Relaxed structures from a DFT study of HfCl4 adsorbed on β-Si3N4(0001) with 6.0 OH and 6.0 NH per nm²

They can include metastable forms and reference structures, such as a clean host or a free molecule. Learned potentials proposed many of the starting structures, and made any amorphous part.

A slab (Cl4H36HfN60O9Si45), relaxed in r2SCAN+rVV10 with the first 60 atoms held:
155
Lattice="13.1581 0 0 -6.5791 11.3953 0 0 0 29" pbc="T T F"
H 10.907 0.976 5
H 6.859 1.361 5
H 1.971 1.461 5
H 4.328 4.775 5
H 0.28 5.159 5
H 8.55 5.26 5
H -2.251 8.573 5
H 6.859 8.957 5
H 1.971 9.058 5
H 4.546 1.866 5.36
H -0.657 2.727 5.36
H 9.268 3.005 5.359
H -2.033 5.664 5.36
H 5.922 6.525 5.36
H 2.689 6.803 5.359
H 4.546 9.463 5.36
H -0.657 10.323 5.36
H -3.89 10.602 5.359
N 8.772 0 6.197
Si 10.487 0.212 6.197
Si 7.731 1.379 6.197
Si 1.52 2.207 6.197
N -0.203 2.392 6.197
N 4.609 2.426 6.197
N 8.752 2.779 6.197
N 2.193 3.798 6.197
Si 3.908 4.011 6.197
Si 1.152 5.177 6.197
Si 8.099 6.006 6.197
N -1.97 6.225 6.197
N 6.376 6.191 6.197
N 2.173 6.577 6.197
N -4.386 7.597 6.197
Si -2.672 7.809 6.197
Si 7.731 8.975 6.197
Si 1.52 9.804 6.197
N -0.203 9.989 6.197
N 4.609 10.023 6.197
N -4.406 10.375 6.197
N 4.386 0 7.649
N 10.985 1.02 7.649
N 1.97 1.372 7.649
N 6.782 1.406 7.649
Si 5.059 1.591 7.649
Si -1.152 2.42 7.649
Si 9.251 3.586 7.649
N -2.193 3.799 7.649
N 4.406 4.818 7.649
N 0.203 5.205 7.649
N 8.549 5.171 7.649
Si -1.52 5.389 7.649
Si 5.427 6.218 7.649
Si 2.672 7.384 7.649
N 4.386 7.597 7.649
N -2.173 8.617 7.649
N 1.97 8.969 7.649
N 6.782 9.003 7.649
Si 5.059 9.188 7.649
Si -1.152 10.017 7.649
Si -3.908 11.183 7.649
Si 10.485 0.205 9.097
Si 7.74 1.388 9.098
Si 1.501 2.211 9.098
N -0.22 2.389 9.102
N 4.61 2.411 9.101
N 8.761 2.791 9.099
N 2.191 3.795 9.12
Si 3.911 4.005 9.102
Si 1.16 5.191 9.1
Si 8.089 6.005 9.093
N -1.958 6.21 9.104
N 6.364 6.202 9.097
N 2.186 6.588 9.098
N -4.384 7.596 9.107
Si -2.665 7.793 9.093
Si 7.733 8.971 9.097
Si 1.507 9.807 9.097
N -0.222 9.995 9.099
N 4.62 10.016 9.101
N -4.391 10.379 9.111
N 2.189 11.394 9.101
N 10.955 1.021 10.538
N 6.795 1.418 10.545
N 4.399 4.825 10.545
N 0.221 5.223 10.549
N 8.562 5.181 10.53
N -2.183 8.614 10.541
N 1.941 8.973 10.542
N 6.792 9.006 10.549
Si -3.887 11.223 10.526
N 1.954 1.368 10.556
Si 5.085 1.605 10.57
Si -1.166 2.396 10.57
Si 9.248 3.598 10.565
Si -1.495 5.378 10.569
Si 5.42 6.224 10.561
Si 2.664 7.407 10.564
Si 5.062 9.203 10.576
Si -1.148 10.002 10.567
N 4.39 0 10.684
N -2.191 3.795 10.669
N 4.381 7.61 10.656
N -0.141 2.387 11.935
N 4.581 2.485 11.945
N 6.455 6.238 11.916
Si 10.457 0.246 12.014
Si 7.719 1.361 12.018
Si 1.544 2.241 12.01
N 8.727 2.75 11.976
Si 3.9 4.048 12.006
Si 1.145 5.161 12.02
Si 8.132 6.003 11.994
N -1.976 6.253 11.977
N 2.162 6.542 11.964
Si -2.664 7.811 12
Si 7.648 8.829 12.027
Si 1.551 9.815 12.014
N -0.163 9.999 11.972
N 4.601 10.102 11.953
N -4.453 10.34 12.044
N 8.759 0.005 12.086
N 2.201 3.812 12.123
N -4.356 7.589 12.081
H 2.918 6.484 12.646
H -3.627 10.126 12.628
H -0.463 10.707 12.643
H -4.928 11.07 12.598
H 4.321 1.894 12.728
H 9.483 2.675 12.657
H -2.416 5.638 12.661
H -0.583 2.797 12.752
H 5.962 6.309 12.8
H 4.458 9.516 12.769
O 6.781 1.235 13.345
O 10.826 1.173 13.301
O 2.029 1.369 13.299
H 8.427 4.278 13.307
O 4.379 4.982 13.268
O 8.65 5.22 13.324
H 1.845 8.07 13.306
O -2.295 8.739 13.29
H -1.375 9.049 13.291
O 2.06 9.013 13.335
O 0.214 5.107 13.355
H -0.486 5.772 13.367
O 6.745 8.841 13.355
H 6.192 1.95 13.609
H 11.587 0.929 13.854
H 6.653 9.631 13.919
H 4.234 4.563 14.13
Cl 13.106 0.007 15.101
Hf 2.113 1.252 15.257
Cl 4.223 2.495 15.255
Cl -3.406 10.679 15.94
Cl 1.072 2.855 16.596

A slab (Cl4H36HfN60O9Si45), relaxed in r2SCAN+rVV10 with the first 60 atoms held:
155
Lattice="13.1581 0 0 -6.5791 11.3953 0 0 0 29" pbc="T T F"
H 10.907 0.976 5
H 6.859 1.361 5
H 1.971 1.461 5
H 4.328 4.775 5
H 0.28 5.159 5
H 8.55 5.26 5
H -2.251 8.573 5
H 6.859 8.957 5
H 1.971 9.058 5
H 4.546 1.866 5.36
H -0.657 2.727 5.36
H 9.268 3.005 5.359
H -2.033 5.664 5.36
H 5.922 6.525 5.36
H 2.689 6.803 5.359
H 4.546 9.463 5.36
H -0.657 10.323 5.36
H -3.89 10.602 5.359
N 8.772 0 6.197
Si 10.487 0.212 6.197
Si 7.731 1.379 6.197
Si 1.52 2.207 6.197
N -0.203 2.392 6.197
N 4.609 2.426 6.197
N 8.752 2.779 6.197
N 2.193 3.798 6.197
Si 3.908 4.011 6.197
Si 1.152 5.177 6.197
Si 8.099 6.006 6.197
N -1.97 6.225 6.197
N 6.376 6.191 6.197
N 2.173 6.577 6.197
N -4.386 7.597 6.197
Si -2.672 7.809 6.197
Si 7.731 8.975 6.197
Si 1.52 9.804 6.197
N -0.203 9.989 6.197
N 4.609 10.023 6.197
N -4.406 10.375 6.197
N 4.386 0 7.649
N 10.985 1.02 7.649
N 1.97 1.372 7.649
N 6.782 1.406 7.649
Si 5.059 1.591 7.649
Si -1.152 2.42 7.649
Si 9.251 3.586 7.649
N -2.193 3.799 7.649
N 4.406 4.818 7.649
N 0.203 5.205 7.649
N 8.549 5.171 7.649
Si -1.52 5.389 7.649
Si 5.427 6.218 7.649
Si 2.672 7.384 7.649
N 4.386 7.597 7.649
N -2.173 8.617 7.649
N 1.97 8.969 7.649
N 6.782 9.003 7.649
Si 5.059 9.188 7.649
Si -1.152 10.017 7.649
Si -3.908 11.183 7.649
Si 10.484 0.205 9.097
Si 7.74 1.388 9.098
Si 1.501 2.211 9.098
N -0.22 2.389 9.102
N 4.61 2.411 9.101
N 8.761 2.791 9.099
N 2.191 3.795 9.121
Si 3.911 4.005 9.102
Si 1.16 5.191 9.1
Si 8.089 6.005 9.093
N -1.958 6.21 9.104
N 6.364 6.202 9.097
N 2.186 6.588 9.098
N -4.384 7.596 9.107
Si -2.665 7.793 9.093
Si 7.733 8.971 9.097
Si 1.507 9.807 9.097
N -0.222 9.995 9.099
N 4.62 10.016 9.101
N -4.391 10.379 9.11
N 2.188 11.394 9.101
N 10.954 1.021 10.538
N 6.795 1.419 10.545
N 4.399 4.824 10.545
N 0.221 5.224 10.548
N 8.562 5.182 10.53
N -2.183 8.614 10.541
N 1.941 8.973 10.542
N 6.793 9.007 10.549
Si -3.887 11.223 10.525
N 1.953 1.368 10.557
Si 5.085 1.605 10.57
Si -1.167 2.397 10.57
Si 9.247 3.598 10.564
Si -1.495 5.378 10.569
Si 5.42 6.223 10.562
Si 2.664 7.407 10.564
Si 5.063 9.203 10.576
Si -1.148 10.002 10.567
N 4.39 0 10.684
N -2.191 3.795 10.668
N 4.382 7.61 10.656
N -0.143 2.387 11.934
N 4.579 2.484 11.945
N 6.454 6.237 11.916
Si 10.457 0.245 12.014
Si 7.719 1.361 12.018
Si 1.543 2.241 12.011
N 8.727 2.75 11.976
Si 3.899 4.048 12.006
Si 1.144 5.161 12.02
Si 8.132 6.003 11.994
N -1.976 6.252 11.977
N 2.163 6.542 11.964
Si -2.664 7.811 11.999
Si 7.649 8.831 12.028
Si 1.551 9.815 12.014
N -0.163 10 11.972
N 4.6 10.102 11.953
N -4.451 10.34 12.043
N 8.759 0.005 12.087
N 2.201 3.811 12.124
N -4.356 7.59 12.083
H 2.918 6.484 12.645
H -3.625 10.124 12.627
H -0.463 10.708 12.643
H -4.924 11.072 12.598
H 4.315 1.893 12.727
H 9.483 2.676 12.657
H -2.416 5.637 12.661
H -0.585 2.794 12.752
H 5.962 6.312 12.8
H 4.459 9.516 12.769
O 6.781 1.236 13.344
O 10.827 1.172 13.302
O 2.022 1.369 13.301
H 8.425 4.277 13.306
O 4.379 4.981 13.268
O 8.649 5.22 13.324
H 1.844 8.069 13.305
O -2.293 8.739 13.29
H -1.374 9.048 13.29
O 2.06 9.012 13.335
O 0.214 5.109 13.355
H -0.487 5.773 13.365
O 6.745 8.844 13.354
H 6.189 1.949 13.604
H 11.585 0.924 13.858
H 6.657 9.632 13.921
H 4.23 4.564 14.131
Cl 13.103 0.002 15.106
Hf 2.112 1.244 15.259
Cl 4.221 2.487 15.255
Cl -3.406 10.667 15.926
Cl 1.077 2.838 16.615
